Relaxed structures: PbTi0.25Ge0.75O3/NaSbO3 on NaNbO3(001)

Each layer is strained to the substrate's lattice, and an alloy is one ordered cell. In a superlattice, the layers' middles were held while the interfaces relaxed.

Bulk PbTi0.25Ge0.75O3, strained in its (001) plane, started from a⁻a⁻c⁻ tilts (PbTi0.25Ge0.75O3), relaxed in r2SCAN:
{"group": "P2/m", "cell": {"a": 5.492, "b": 5.492, "c": 7.691, "beta": 90.0}, "sites": [["Ge", "1c", 0, 0, 0.5], ["Ge", "1e", 0.5, 0.5, 0], ["Ge", "1h", 0.5, 0.5, 0.5], ["O", "2m", 0.0002, 0, 0.2565], ["O", "2n", 0.4997, 0.5, 0.2533], ["O", "4o", 0.2504, 0.2502, 0.5002], ["O", "4o", 0.2546, 0.2546, 0.9999], ["Pb", "2m", 0.5, 0, 0.7461], ["Pb", "2n", 0.0001, 0.5, 0.2539], ["Ti", "1a", 0, 0, 0]]}

A superlattice of the two layers (10 Ge, 11 Na, 72 O, 13 Pb, 11 Sb and 3 Ti atoms), relaxed in r2SCAN:
120
Lattice="5.492 0 0 0 5.492 0 -0.0002 -0.0001 46.0279" pbc="T T T"
Ge 2.721 2.733 0.078
Sb 5.49 5.482 0.063
O 3.972 1.279 0.207
O 4.208 3.974 0.206
O 0.442 0.097 1.944
Na 5.47 2.612 1.858
O 2.335 2.828 1.881
Na 2.768 5.328 1.858
O 3.88 1.128 3.487
O 4.361 3.884 3.484
Sb 2.75 2.739 3.802
Sb 5.483 5.488 3.849
O 1.141 1.588 4.16
O 1.6 4.33 4.153
Na 2.699 0.192 5.724
O 3.224 2.623 5.731
Na 0.042 2.932 5.729
O 5 5.365 5.748
O 1.146 1.591 7.303
O 1.6 4.337 7.303
Sb 0 0 7.648
Sb 2.746 2.746 7.648
O 3.892 1.155 7.993
O 4.346 3.901 7.993
O 0.486 0.121 9.56
Na 5.45 2.553 9.56
O 2.26 2.867 9.56
Na 2.788 5.299 9.56
O 3.892 1.155 11.126
O 4.346 3.901 11.126
Sb 0 0 11.472
Sb 2.746 2.746 11.472
O 1.146 1.591 11.817
O 1.6 4.337 11.817
Na 2.704 0.193 13.384
O 3.232 2.625 13.384
Na 0.042 2.939 13.384
O 5.006 5.371 13.384
O 1.143 1.593 14.938
O 1.602 4.342 14.966
Sb 5.486 0.006 15.284
Sb 2.747 2.744 15.288
O 3.886 1.151 15.628
O 4.346 3.902 15.64
O 0.454 0.154 17.191
Na 5.459 2.576 17.208
O 2.281 2.825 17.196
Na 2.767 5.3 17.189
O 3.869 1.139 18.828
O 4.33 3.906 18.8
Sb 5.487 0 19.093
Sb 2.731 2.737 19.115
O 1.604 4.357 19.294
O 1.109 1.627 19.431
O 5.301 5.415 21.042
O 3.064 2.779 21.056
Pb 2.722 0.014 21.241
Na 5.483 2.79 21.271
O 1.41 1.416 22.889
O 1.426 4.1 22.901
Ti 5.461 0.008 22.987
Ge 2.758 2.752 22.987
O 4.108 1.398 23.069
O 4.101 4.106 23.096
O 2.665 2.739 24.929
Pb 0.013 2.753 24.915
O 0.073 0.006 24.952
Pb 2.743 5.491 24.959
Ge 0.008 0.004 26.817
O 4.118 1.374 26.789
Ge 2.742 2.745 26.818
O 4.118 4.118 26.782
O 1.377 1.373 26.863
O 1.376 4.118 26.854
Pb 2.748 0.002 28.708
O 2.776 2.748 28.709
Pb 5.488 2.749 28.701
O 5.469 5.488 28.686
Ti 0 0 30.645
O 1.398 1.399 30.645
O 4.093 1.398 30.646
Ge 2.746 2.746 30.645
O 1.398 4.094 30.645
O 4.094 4.093 30.646
O 0.001 0 32.618
Pb 2.746 0 32.598
Pb 0 2.746 32.598
O 2.745 2.746 32.593
Ge 0 0 34.491
O 1.375 1.374 34.492
O 4.117 1.375 34.49
Ge 2.746 2.746 34.491
O 1.374 4.117 34.492
O 4.117 4.117 34.49
Pb 2.746 0 36.384
O 5.491 0 36.364
Pb 0 2.746 36.384
O 2.747 2.746 36.389
O 1.39 1.409 38.317
Ge 2.745 2.744 38.338
O 1.393 4.1 38.314
Ti 0.015 5.486 38.332
O 4.087 1.407 38.362
O 4.084 4.103 38.359
O 0.055 0.011 40.302
Pb 0.011 2.731 40.282
O 2.665 2.767 40.297
Pb 2.761 5.481 40.282
O 4.13 1.39 42.095
O 4.111 4.142 42.099
Ge 5.481 0.005 42.168
Ge 2.762 2.755 42.2
O 1.368 1.38 42.256
O 1.368 4.133 42.26
Pb 2.719 0.022 44.066
O 5.344 0.012 44.076
O 2.902 2.748 44.104
Pb 0.003 2.759 44.065
O 1.299 1.485 45.82
O 1.488 4.185 45.824
